Relaxed crystal structures

Cr5C2Se (R-3m), relaxed in r2SCAN:
{"group": "R-3m", "cell": {"a": 3.072, "c": 36.614}, "sites": [["Cr", "3a", 0, 0, 0], ["Cr", "6c", 0, 0, 0.116], ["Cr", "6c", 0, 0, 0.3939], ["C", "6c", 0, 0, 0.2454], ["Se", "3b", 0, 0, 0.5]]}

Cr5C2Se (Cmmm), relaxed in r2SCAN:
{"group": "Cmmm", "cell": {"a": 3.974, "b": 13.19, "c": 3.983}, "sites": [["Se", "2a", 0, 0, 0], ["Cr", "2c", 0.5, 0, 0.5], ["Cr", "4i", 0, 0.6861, 0], ["Cr", "4j", 0, 0.1852, 0.5], ["C", "4j", 0, 0.6571, 0.5]]}

Cr5C2Se (P1), relaxed in r2SCAN:
{"group": "P1", "cell": {"a": 6.355, "b": 5.82, "c": 18.368, "alpha": 86.95, "beta": 80.73, "gamma": 62.75}, "sites": [["Cr", "1a", 0.311, 0.342, 0.0152], ["Cr", "1a", 0.3105, 0.8416, 0.0151], ["Cr", "1a", 0.9813, 0.2418, 0.0979], ["Cr", "1a", 0.9808, 0.7434, 0.0977], ["Cr", "1a", 0.5693, 0.1955, 0.1144], ["Cr", "1a", 0.5692, 0.6964, 0.1141], ["Cr", "1a", 0.285, 0.0728, 0.2017], ["Cr", "1a", 0.2866, 0.5721, 0.2004], ["Cr", "1a", 0.8671, 0.028, 0.219], ["Cr", "1a", 0.8704, 0.5293, 0.2157], ["Cr", "1a", 0.5608, 0.4117, 0.2984], ["Cr", "1a", 0.5604, 0.9172, 0.299], ["Cr", "1a", 0.0388, 0.2081, 0.3301], ["Cr", "1a", 0.0376, 0.692, 0.325], ["Cr", "1a", 0.8241, 0.0898, 0.9883], ["Cr", "1a", 0.8243, 0.5892, 0.9883], ["Cr", "1a", 0.5776, 0.4777, 0.9055], ["Cr", "1a", 0.5768, 0.9764, 0.9058], ["Cr", "1a", 0.1817, 0.4273, 0.8893], ["Cr", "1a", 0.1819, 0.9274, 0.8891], ["Cr", "1a", 0.9851, 0.2909, 0.8018], ["Cr", "1a", 0.9854, 0.7908, 0.8029], ["Cr", "1a", 0.5844, 0.2419, 0.7878], ["Cr", "1a", 0.5845, 0.745, 0.7844], ["Cr", "1a", 0.3577, 0.1224, 0.7044], ["Cr", "1a", 0.3575, 0.6277, 0.7051], ["Cr", "1a", 0.8671, 0.3382, 0.6736], ["Cr", "1a", 0.8611, 0.8584, 0.6783], ["Cr", "1a", 0.3015, 0.5984, 0.5017], ["Cr", "1a", 0.6089, 0.9448, 0.5017], ["C", "1a", 0.583, 0.4536, 0.0258], ["C", "1a", 0.5834, 0.9538, 0.0258], ["C", "1a", 0.1941, 0.3795, 0.1338], ["C", "1a", 0.192, 0.8807, 0.1345], ["C", "1a", 0.6646, 0.388, 0.1799], ["C", "1a", 0.6631, 0.8876, 0.1801], ["C", "1a", 0.1072, 0.1996, 0.9777], ["C", "1a", 0.1073, 0.7001, 0.9776], ["C", "1a", 0.8263, 0.1091, 0.8697], ["C", "1a", 0.8248, 0.6097, 0.8689], ["C", "1a", 0.3415, 0.1089, 0.8234], ["C", "1a", 0.3429, 0.607, 0.8235], ["Se", "1a", 0.9892, 0.9491, 0.4362], ["Se", "1a", 0.3392, 0.2652, 0.3993], ["Se", "1a", 0.6592, 0.6043, 0.4028], ["Se", "1a", 0.9237, 0.5931, 0.5673], ["Se", "1a", 0.2364, 0.9455, 0.6042], ["Se", "1a", 0.5603, 0.2847, 0.6006]]}

Cr5C2Se (Cmmm), relaxed in r2SCAN:
{"group": "Cmmm", "cell": {"a": 3.992, "b": 39.243, "c": 3.994}, "sites": [["Cr", "2a", 0, 0, 0], ["Se", "2c", 0.5, 0, 0.5], ["Se", "4i", 0, 0.0657, 0], ["Cr", "4j", 0, 0.5665, 0.5], ["C", "4j", 0, 0.6182, 0.5], ["Cr", "4i", 0, 0.6293, 0], ["Cr", "4j", 0, 0.1294, 0.5], ["Cr", "4i", 0, 0.1702, 0], ["Cr", "4j", 0, 0.6719, 0.5], ["Cr", "4i", 0, 0.7232, 0], ["Cr", "4j", 0, 0.223, 0.5], ["C", "4i", 0, 0.2241, 0], ["C", "4j", 0, 0.7246, 0.5]]}

Cr5C2Se (P-1), relaxed in r2SCAN:
{"group": "P-1", "cell": {"a": 5.648, "b": 5.665, "c": 12.502, "alpha": 98.71, "beta": 86.53, "gamma": 90.72}, "sites": [["Cr", "2i", 0.1174, 0.3899, 0.0658], ["Cr", "2i", 0.1293, 0.913, 0.0678], ["Cr", "2i", 0.5194, 0.1523, 0.0885], ["Cr", "2i", 0.5054, 0.652, 0.0862], ["Cr", "2i", 0.7948, 0.442, 0.2074], ["Cr", "2i", 0.7755, 0.9598, 0.2044], ["Cr", "2i", 0.3072, 0.4467, 0.2567], ["Cr", "2i", 0.2873, 0.9471, 0.2585], ["Cr", "2i", -0.078, 0.2549, 0.3772], ["Cr", "2i", 0.627, 0.8166, 0.4], ["C", "2i", 0.7507, 0.388, 0.0331], ["C", "2i", 0.7658, 0.8878, 0.042], ["C", "2i", 0.0597, 0.1809, 0.2031], ["C", "2i", 0.5616, 0.7035, 0.2446], ["Se", "2i", 0.0536, 0.7161, 0.4048], ["Se", "2i", 0.4724, 0.2346, 0.406]]}

Cr5C2Se (P1), relaxed in r2SCAN:
{"group": "P1", "cell": {"a": 5.574, "b": 5.619, "c": 25.591, "alpha": 93.65, "beta": 86.25, "gamma": 90.25}, "sites": [["Cr", "1a", 0.317, 0.002, 0.0096], ["Cr", "1a", 0.3162, 0.5005, 0.0093], ["Cr", "1a", 0.0036, 0.2678, 0.0674], ["Cr", "1a", 0.0038, 0.7675, 0.0676], ["Cr", "1a", 0.6063, 0.0199, 0.08], ["Cr", "1a", 0.6066, 0.5226, 0.0798], ["Cr", "1a", 0.3459, 0.289, 0.1385], ["Cr", "1a", 0.3434, 0.7889, 0.1398], ["Cr", "1a", 0.9343, 0.0435, 0.1555], ["Cr", "1a", 0.9341, 0.5431, 0.1554], ["Cr", "1a", 0.6413, 0.3101, 0.2168], ["Cr", "1a", 0.6389, 0.8094, 0.2154], ["Cr", "1a", 0.1551, 0.3134, 0.2217], ["Cr", "1a", 0.1485, 0.8142, 0.226], ["Cr", "1a", 0.3734, 0.0837, 0.2899], ["Cr", "1a", 0.3729, 0.5807, 0.2898], ["Cr", "1a", 0.8745, 0.0806, 0.2812], ["Cr", "1a", 0.8741, 0.5782, 0.2817], ["Cr", "1a", 0.0781, 0.3586, 0.3835], ["Cr", "1a", 0.6142, 0.8588, 0.3809], ["Cr", "1a", 0.0704, 0.8881, 0.4872], ["Cr", "1a", 0.5636, 0.3856, 0.4852], ["Cr", "1a", 0.0283, 0.4232, 0.5894], ["Cr", "1a", 0.5318, 0.9192, 0.5879], ["Cr", "1a", 0.0362, 0.945, 0.6929], ["Cr", "1a", 0.5191, 0.4166, 0.686], ["Cr", "1a", 0.8156, 0.2588, 0.7689], ["Cr", "1a", 0.7122, 0.7383, 0.761], ["Cr", "1a", 0.3045, 0.1469, 0.7845], ["Cr", "1a", 0.2295, 0.6674, 0.7833], ["Cr", "1a", 0.5227, 0.4604, 0.8446], ["Cr", "1a", 0.5147, 0.9513, 0.8474], ["Cr", "1a", 0.9181, 0.2014, 0.8546], ["Cr", "1a", 0.8967, 0.7149, 0.8544], ["Cr", "1a", 0.1514, 0.4755, 0.9177], ["Cr", "1a", 0.1543, 0.9728, 0.919], ["Cr", "1a", 0.5443, 0.2292, 0.9299], ["Cr", "1a", 0.5408, 0.7296, 0.9314], ["Cr", "1a", 0.8176, 0.4948, 0.9885], ["Cr", "1a", 0.8179, 0.9964, 0.9888], ["C", "1a", 0.5901, 0.254, 0.0182], ["C", "1a", 0.5912, 0.7539, 0.0185], ["C", "1a", 0.2333, 0.0244, 0.0919], ["C", "1a", 0.234, 0.5258, 0.0917], ["C", "1a", 0.7136, 0.2855, 0.1289], ["C", "1a", 0.7094, 0.7856, 0.1302], ["C", "1a", 0.1105, 0.3359, 0.3049], ["C", "1a", 0.6263, 0.8352, 0.3005], ["C", "1a", 0.5012, 0.4388, 0.7671], ["C", "1a", 0.9976, 0.9525, 0.7829], ["C", "1a", 0.276, 0.2107, 0.8666], ["C", "1a", 0.262, 0.7084, 0.8643], ["C", "1a", 0.7909, 0.4718, 0.9055], ["C", "1a", 0.7932, 0.9725, 0.9068], ["C", "1a", 0.1011, 0.2428, 0.9803], ["C", "1a", 0.103, 0.7424, 0.98], ["Se", "1a", 0.1017, 0.8593, 0.3866], ["Se", "1a", 0.5888, 0.3592, 0.3847], ["Se", "1a", 0.0641, 0.3884, 0.487], ["Se", "1a", 0.5691, 0.8866, 0.485], ["Se", "1a", 0.0354, 0.9222, 0.5893], ["Se", "1a", 0.5308, 0.4181, 0.5861], ["Se", "1a", 0.0203, 0.4547, 0.6918], ["Se", "1a", 0.5172, 0.9426, 0.6895]]}

Cr5C2Se (Cmmm), relaxed in r2SCAN:
{"group": "Cmmm", "cell": {"a": 4.054, "b": 88.009, "c": 4.055}, "sites": [["Cr", "2a", 0, 0, 0], ["Se", "2c", 0.5, 0, 0.5], ["Se", "4i", 0, 0.0293, 0], ["Cr", "4j", 0, 0.5294, 0.5], ["Cr", "4i", 0, 0.0588, 0], ["Se", "4j", 0, 0.5588, 0.5], ["Se", "4i", 0, 0.088, 0], ["Cr", "4j", 0, 0.5885, 0.5], ["C", "4j", 0, 0.6112, 0.5], ["Cr", "4i", 0, 0.6159, 0], ["Cr", "4j", 0, 0.1159, 0.5], ["Cr", "4i", 0, 0.1342, 0], ["Cr", "4j", 0, 0.6349, 0.5], ["Cr", "4i", 0, 0.6514, 0], ["Cr", "4j", 0, 0.1514, 0.5], ["Cr", "4i", 0, 0.1676, 0], ["Cr", "4j", 0, 0.6676, 0.5], ["Cr", "4i", 0, 0.6905, 0], ["Cr", "4j", 0, 0.1905, 0.5], ["C", "4i", 0, 0.1905, 0], ["C", "4j", 0, 0.6904, 0.5], ["Cr", "4i", 0, 0.2139, 0], ["Cr", "4j", 0, 0.714, 0.5], ["C", "4i", 0, 0.7138, 0], ["C", "4j", 0, 0.2138, 0.5], ["Cr", "4i", 0, 0.738, 0], ["Cr", "4j", 0, 0.238, 0.5], ["C", "4i", 0, 0.2381, 0], ["C", "4j", 0, 0.7381, 0.5]]}

Cr5C2Se (Cmmm), relaxed in r2SCAN:
{"group": "Cmmm", "cell": {"a": 3.963, "b": 39.703, "c": 3.994}, "sites": [["Cr", "2a", 0, 0, 0], ["Se", "2c", 0.5, 0, 0.5], ["Se", "4i", 0, 0.0657, 0], ["Cr", "4j", 0, 0.565, 0.5], ["C", "4j", 0, 0.6166, 0.5], ["Cr", "4i", 0, 0.6261, 0], ["Cr", "4j", 0, 0.1244, 0.5], ["Cr", "4i", 0, 0.1718, 0], ["Cr", "4j", 0, 0.6699, 0.5], ["C", "4j", 0, 0.174, 0.5], ["Cr", "4i", 0, 0.7263, 0], ["Cr", "4j", 0, 0.2226, 0.5], ["C", "4i", 0, 0.2244, 0]]}

Cr5C2Se (Cmmm), relaxed in r2SCAN:
{"group": "Cmmm", "cell": {"a": 4.036, "b": 88.949, "c": 4.03}, "sites": [["Cr", "2a", 0, 0, 0], ["Se", "2c", 0.5, 0, 0.5], ["Se", "4i", 0, 0.029, 0], ["Cr", "4j", 0, 0.5291, 0.5], ["Cr", "4i", 0, 0.0578, 0], ["Se", "4j", 0, 0.5581, 0.5], ["Se", "4i", 0, 0.087, 0], ["Cr", "4j", 0, 0.5872, 0.5], ["C", "4j", 0, 0.6098, 0.5], ["Cr", "4i", 0, 0.6144, 0], ["Cr", "4j", 0, 0.1144, 0.5], ["Cr", "4i", 0, 0.1323, 0], ["Cr", "4j", 0, 0.6331, 0.5], ["Cr", "4i", 0, 0.6476, 0], ["Cr", "4j", 0, 0.1493, 0.5], ["Cr", "4i", 0, 0.1679, 0], ["Cr", "4j", 0, 0.6681, 0.5], ["C", "4i", 0, 0.6695, 0], ["Cr", "4i", 0, 0.6912, 0], ["Cr", "4j", 0, 0.1942, 0.5], ["C", "4i", 0, 0.1917, 0], ["C", "4j", 0, 0.6916, 0.5], ["Cr", "4i", 0, 0.2156, 0], ["Cr", "4j", 0, 0.7156, 0.5], ["C", "4j", 0, 0.2153, 0.5], ["Cr", "4i", 0, 0.7389, 0], ["Cr", "4j", 0, 0.2383, 0.5], ["C", "4i", 0, 0.2387, 0], ["C", "4j", 0, 0.7386, 0.5]]}
